Relaxed structures from a DFT study of the etch step *IrO + *O → IrO2(g) (the Ir is an adatom, and takes O from the terrace) on Ir(111) with 1.0 O per nm² on its terrace

They can include metastable forms and reference structures, such as a clean host or a free molecule. Learned potentials proposed many of the starting structures, and made any amorphous part.

A slab (Ir65O2), relaxed in r2SCAN+rVV10 with the first 32 atoms held:
67
Lattice="10.8437 0 0 -5.4218 9.3909 0 0 0 22.5" pbc="T T F"
Ir 0 1.565 6
Ir 2.711 1.565 6
Ir 5.422 1.565 6
Ir 8.133 1.565 6
Ir -1.355 3.913 6
Ir 1.355 3.913 6
Ir 4.066 3.913 6
Ir 6.777 3.913 6
Ir -2.711 6.261 6
Ir 0 6.261 6
Ir 2.711 6.261 6
Ir 5.422 6.261 6
Ir -4.066 8.608 6
Ir -1.355 8.608 6
Ir 1.355 8.608 6
Ir 4.066 8.608 6
Ir 1.355 0.783 8.213
Ir 4.066 0.783 8.213
Ir 6.777 0.783 8.213
Ir 9.488 0.783 8.213
Ir 0 3.13 8.213
Ir 2.711 3.13 8.213
Ir 5.422 3.13 8.213
Ir 8.133 3.13 8.213
Ir -1.356 5.478 8.213
Ir 1.355 5.478 8.213
Ir 4.066 5.478 8.213
Ir 6.777 5.478 8.213
Ir -2.711 7.826 8.213
Ir 0 7.826 8.213
Ir 2.711 7.826 8.213
Ir 5.422 7.826 8.213
Ir 2.708 0.013 10.39
Ir 8.131 0.001 10.378
Ir 6.776 2.347 10.384
Ir 9.484 2.348 10.384
Ir 1.36 2.363 10.405
Ir 4.056 2.364 10.404
Ir 0.014 4.699 10.401
Ir 2.709 4.718 10.409
Ir 5.403 4.698 10.399
Ir 8.131 4.693 10.381
Ir -1.351 7.037 10.382
Ir 1.365 7.038 10.402
Ir 4.054 7.038 10.401
Ir 6.769 7.036 10.381
Ir 0.013 9.383 10.405
Ir 5.406 9.383 10.406
Ir -0.013 1.539 12.56
Ir 2.712 1.522 12.569
Ir 5.435 1.537 12.56
Ir 8.133 1.614 12.565
Ir -1.367 3.914 12.568
Ir 1.262 3.859 12.616
Ir 4.162 3.858 12.617
Ir 6.789 3.911 12.566
Ir -2.71 6.266 12.565
Ir -0.069 6.253 12.565
Ir 5.493 6.253 12.565
Ir -4.074 8.595 12.561
Ir -1.346 8.596 12.562
Ir 1.328 8.631 12.635
Ir 4.094 8.63 12.635
Ir 2.711 6.26 12.718
O 2.711 7.912 13.92
Ir 2.711 4.415 14.494
O 2.712 4.293 16.18

A slab (Ir65O2), relaxed in r2SCAN+rVV10 with the first 32 atoms held:
67
Lattice="10.8437 0 0 -5.4218 9.3909 0 0 0 22.5" pbc="T T F"
Ir 0 1.565 6
Ir 2.711 1.565 6
Ir 5.422 1.565 6
Ir 8.133 1.565 6
Ir -1.355 3.913 6
Ir 1.355 3.913 6
Ir 4.066 3.913 6
Ir 6.777 3.913 6
Ir -2.711 6.261 6
Ir 0 6.261 6
Ir 2.711 6.261 6
Ir 5.422 6.261 6
Ir -4.066 8.608 6
Ir -1.355 8.608 6
Ir 1.355 8.608 6
Ir 4.066 8.608 6
Ir 1.355 0.783 8.213
Ir 4.066 0.783 8.213
Ir 6.777 0.783 8.213
Ir 9.488 0.783 8.213
Ir 0 3.13 8.213
Ir 2.711 3.13 8.213
Ir 5.422 3.13 8.213
Ir 8.133 3.13 8.213
Ir -1.356 5.478 8.213
Ir 1.355 5.478 8.213
Ir 4.066 5.478 8.213
Ir 6.777 5.478 8.213
Ir -2.711 7.826 8.213
Ir 0 7.826 8.213
Ir 2.711 7.826 8.213
Ir 5.422 7.826 8.213
Ir 2.71 0.003 10.388
Ir 5.419 0.003 10.383
Ir 10.839 0.005 10.379
Ir -1.357 2.36 10.395
Ir 1.35 2.361 10.401
Ir 4.065 2.355 10.382
Ir 6.772 2.353 10.385
Ir -2.708 4.696 10.4
Ir 0.003 4.696 10.356
Ir 2.705 4.695 10.415
Ir 5.414 4.701 10.398
Ir -1.35 7.038 10.4
Ir 1.35 7.033 10.396
Ir 4.06 7.036 10.389
Ir 6.774 7.041 10.374
Ir 2.709 9.389 10.391
Ir 0.005 1.522 12.562
Ir 2.721 1.577 12.557
Ir 5.416 1.567 12.559
Ir 8.129 1.566 12.566
Ir -1.392 3.897 12.646
Ir 1.339 3.882 12.625
Ir 6.803 3.893 12.565
Ir -2.748 6.282 12.552
Ir 0.004 6.3 12.637
Ir -4.065 8.602 12.556
Ir -1.354 8.612 12.564
Ir 1.349 8.603 12.558
Ir 4.066 8.646 12.56
Ir 4.065 3.868 12.669
Ir 2.727 6.304 12.663
Ir 5.461 6.294 12.667
O -0.018 4.713 13.896
Ir 4.096 5.471 14.559
O 4.082 5.474 16.252

A slab (Ir65O2), relaxed in r2SCAN+rVV10 with the first 32 atoms held:
67
Lattice="10.8437 0 0 -5.4218 9.3909 0 0 0 22.5" pbc="T T F"
Ir 0 1.565 6
Ir 2.711 1.565 6
Ir 5.422 1.565 6
Ir 8.133 1.565 6
Ir -1.355 3.913 6
Ir 1.355 3.913 6
Ir 4.066 3.913 6
Ir 6.777 3.913 6
Ir -2.711 6.261 6
Ir 0 6.261 6
Ir 2.711 6.261 6
Ir 5.422 6.261 6
Ir -4.066 8.608 6
Ir -1.355 8.608 6
Ir 1.355 8.608 6
Ir 4.066 8.608 6
Ir 1.355 0.783 8.213
Ir 4.066 0.783 8.213
Ir 6.777 0.783 8.213
Ir 9.488 0.783 8.213
Ir 0 3.13 8.213
Ir 2.711 3.13 8.213
Ir 5.422 3.13 8.213
Ir 8.133 3.13 8.213
Ir -1.356 5.478 8.213
Ir 1.355 5.478 8.213
Ir 4.066 5.478 8.213
Ir 6.777 5.478 8.213
Ir -2.711 7.826 8.213
Ir 0 7.826 8.213
Ir 2.711 7.826 8.213
Ir 5.422 7.826 8.213
Ir -0.002 0.003 10.383
Ir 2.708 0.009 10.376
Ir 5.42 0.003 10.388
Ir 8.131 0.002 10.385
Ir -1.344 2.339 10.404
Ir 1.359 2.362 10.401
Ir 4.038 2.355 10.423
Ir 6.774 2.35 10.384
Ir 0.015 4.694 10.406
Ir 2.709 4.694 10.38
Ir 5.404 4.693 10.406
Ir 8.129 4.693 10.389
Ir -1.351 7.041 10.383
Ir 1.362 7.029 10.403
Ir 4.054 7.031 10.405
Ir 6.765 7.059 10.403
Ir 2.738 1.529 12.623
Ir -0.027 1.572 12.636
Ir 5.424 1.555 12.563
Ir 8.138 1.567 12.564
Ir -1.363 3.906 12.564
Ir 1.29 3.908 12.629
Ir 4.15 3.863 12.627
Ir 6.792 3.91 12.565
Ir -2.713 6.271 12.564
Ir -0.042 6.272 12.564
Ir 5.458 6.284 12.564
Ir 2.71 6.353 12.628
Ir -4.065 8.576 12.638
Ir -1.312 8.579 12.567
Ir 1.35 8.622 12.567
Ir 4.032 8.6 12.566
O 1.354 0.765 13.911
Ir 2.726 4.716 14.455
O 2.74 4.699 16.149

A molecule (IrO2, net moment 1 μB), relaxed in r2SCAN+rVV10:
3
IrO2
Ir 0.292 -0.041 -0.144
O 0.462 1.212 0.964
O -0.754 -1.171 -0.82

A slab (Ir65O2), relaxed in r2SCAN+rVV10 with the first 32 atoms held:
67
Lattice="10.8437 0 0 -5.4218 9.3909 0 0 0 22.5" pbc="T T F"
Ir 0 1.565 6
Ir 2.711 1.565 6
Ir 5.422 1.565 6
Ir 8.133 1.565 6
Ir -1.355 3.913 6
Ir 1.355 3.913 6
Ir 4.066 3.913 6
Ir 6.777 3.913 6
Ir -2.711 6.261 6
Ir 0 6.261 6
Ir 2.711 6.261 6
Ir 5.422 6.261 6
Ir -4.066 8.608 6
Ir -1.355 8.608 6
Ir 1.355 8.608 6
Ir 4.066 8.608 6
Ir 1.355 0.783 8.213
Ir 4.066 0.783 8.213
Ir 6.777 0.783 8.213
Ir 9.488 0.783 8.213
Ir 0 3.13 8.213
Ir 2.711 3.13 8.213
Ir 5.422 3.13 8.213
Ir 8.133 3.13 8.213
Ir -1.356 5.478 8.213
Ir 1.355 5.478 8.213
Ir 4.066 5.478 8.213
Ir 6.777 5.478 8.213
Ir -2.711 7.826 8.213
Ir 0 7.826 8.213
Ir 2.711 7.826 8.213
Ir 5.422 7.826 8.213
Ir 4.066 2.346 10.389
Ir 6.775 2.347 10.388
Ir 9.484 2.345 10.391
Ir 1.352 2.364 10.394
Ir 0 4.702 10.398
Ir 2.705 4.702 10.398
Ir 5.42 4.693 10.384
Ir 8.129 4.693 10.384
Ir -1.342 7.038 10.405
Ir 1.354 7.043 10.401
Ir 4.047 7.038 10.404
Ir 6.775 7.043 10.385
Ir -2.708 9.389 10.381
Ir 0.015 9.38 10.419
Ir 2.69 9.382 10.417
Ir 5.413 9.389 10.382
Ir 0.004 1.557 12.565
Ir 2.708 1.557 12.565
Ir 5.416 1.578 12.564
Ir 8.137 1.578 12.565
Ir -1.369 3.892 12.568
Ir 1.355 3.883 12.574
Ir 4.08 3.892 12.569
Ir 6.777 3.912 12.567
Ir -0.089 6.226 12.626
Ir 2.801 6.228 12.628
Ir -2.724 6.26 12.561
Ir 5.434 6.257 12.56
Ir -4.066 8.606 12.562
Ir -1.387 8.62 12.557
Ir 4.098 8.619 12.557
Ir 1.356 8.652 12.674
Ir 1.352 6.509 14.629
O 1.356 8.348 14.65
O 1.349 5.336 15.858

A slab (Ir65O2), relaxed in r2SCAN+rVV10 with the first 32 atoms held:
67
Lattice="10.8437 0 0 -5.4218 9.3909 0 0 0 22.5" pbc="T T F"
Ir 0 1.565 6
Ir 2.711 1.565 6
Ir 5.422 1.565 6
Ir 8.133 1.565 6
Ir -1.355 3.913 6
Ir 1.355 3.913 6
Ir 4.066 3.913 6
Ir 6.777 3.913 6
Ir -2.711 6.261 6
Ir 0 6.261 6
Ir 2.711 6.261 6
Ir 5.422 6.261 6
Ir -4.066 8.608 6
Ir -1.355 8.608 6
Ir 1.355 8.608 6
Ir 4.066 8.608 6
Ir 1.355 0.783 8.213
Ir 4.066 0.783 8.213
Ir 6.777 0.783 8.213
Ir 9.488 0.783 8.213
Ir 0 3.13 8.213
Ir 2.711 3.13 8.213
Ir 5.422 3.13 8.213
Ir 8.133 3.13 8.213
Ir -1.356 5.478 8.213
Ir 1.355 5.478 8.213
Ir 4.066 5.478 8.213
Ir 6.777 5.478 8.213
Ir -2.711 7.826 8.213
Ir 0 7.826 8.213
Ir 2.711 7.826 8.213
Ir 5.422 7.826 8.213
Ir 0 0.004 10.391
Ir 2.709 0.024 10.417
Ir 5.418 0.004 10.389
Ir 8.13 0.001 10.387
Ir -1.355 2.348 10.386
Ir 6.772 2.348 10.385
Ir 1.364 2.353 10.425
Ir 4.055 2.354 10.423
Ir 0.006 4.689 10.396
Ir 2.709 4.694 10.393
Ir 5.409 4.69 10.396
Ir 8.13 4.696 10.385
Ir -1.358 7.043 10.385
Ir 1.357 7.041 10.391
Ir 4.06 7.042 10.391
Ir 6.775 7.043 10.386
Ir -0.04 1.545 12.564
Ir 5.462 1.543 12.566
Ir 8.132 1.565 12.566
Ir -1.36 3.912 12.56
Ir 1.313 3.944 12.627
Ir 4.11 3.943 12.631
Ir 6.782 3.909 12.559
Ir -2.71 6.256 12.564
Ir -0.011 6.26 12.564
Ir 2.711 6.291 12.573
Ir 5.432 6.261 12.563
Ir -4.078 8.584 12.563
Ir -1.343 8.585 12.562
Ir 1.355 8.607 12.566
Ir 4.067 8.607 12.567
Ir 2.711 1.5 12.652
O 2.702 1.713 14.657
Ir 2.71 3.53 14.677
O 2.712 4.745 15.864

A slab (Ir65O2), relaxed in r2SCAN+rVV10 with the first 32 atoms held:
67
Lattice="10.8437 0 0 -5.4218 9.3909 0 0 0 22.5" pbc="T T F"
Ir 0 1.565 6
Ir 2.711 1.565 6
Ir 5.422 1.565 6
Ir 8.133 1.565 6
Ir -1.355 3.913 6
Ir 1.355 3.913 6
Ir 4.066 3.913 6
Ir 6.777 3.913 6
Ir -2.711 6.261 6
Ir 0 6.261 6
Ir 2.711 6.261 6
Ir 5.422 6.261 6
Ir -4.066 8.608 6
Ir -1.355 8.608 6
Ir 1.355 8.608 6
Ir 4.066 8.608 6
Ir 1.355 0.783 8.213
Ir 4.066 0.783 8.213
Ir 6.777 0.783 8.213
Ir 9.488 0.783 8.213
Ir 0 3.13 8.213
Ir 2.711 3.13 8.213
Ir 5.422 3.13 8.213
Ir 8.133 3.13 8.213
Ir -1.356 5.478 8.213
Ir 1.355 5.478 8.213
Ir 4.066 5.478 8.213
Ir 6.777 5.478 8.213
Ir -2.711 7.826 8.213
Ir 0 7.826 8.213
Ir 2.711 7.826 8.213
Ir 5.422 7.826 8.213
Ir 2.71 0.006 10.382
Ir 5.416 0.004 10.39
Ir 8.125 0 10.384
Ir 10.84 0.002 10.382
Ir -1.36 2.354 10.384
Ir 1.351 2.361 10.393
Ir 4.063 2.366 10.412
Ir 6.77 2.352 10.389
Ir -0.005 4.715 10.414
Ir 2.713 4.694 10.4
Ir 5.404 4.689 10.412
Ir 8.126 4.698 10.39
Ir -1.348 7.039 10.407
Ir 1.336 7.037 10.414
Ir 4.052 7.04 10.393
Ir 6.771 7.041 10.382
Ir 2.703 1.538 12.557
Ir -0.004 1.56 12.557
Ir 5.429 1.564 12.569
Ir 8.136 1.563 12.567
Ir -1.393 3.894 12.566
Ir 1.333 3.864 12.584
Ir 6.782 3.908 12.569
Ir -2.724 6.265 12.565
Ir 2.742 6.304 12.584
Ir 5.441 6.281 12.557
Ir -4.068 8.609 12.56
Ir -1.366 8.618 12.565
Ir 4.068 8.615 12.557
Ir 1.353 8.65 12.566
Ir 4.09 3.899 12.725
Ir -0.036 6.281 12.689
O 3.588 4.188 14.626
O 0.391 6.034 14.616
Ir 1.987 5.113 14.684
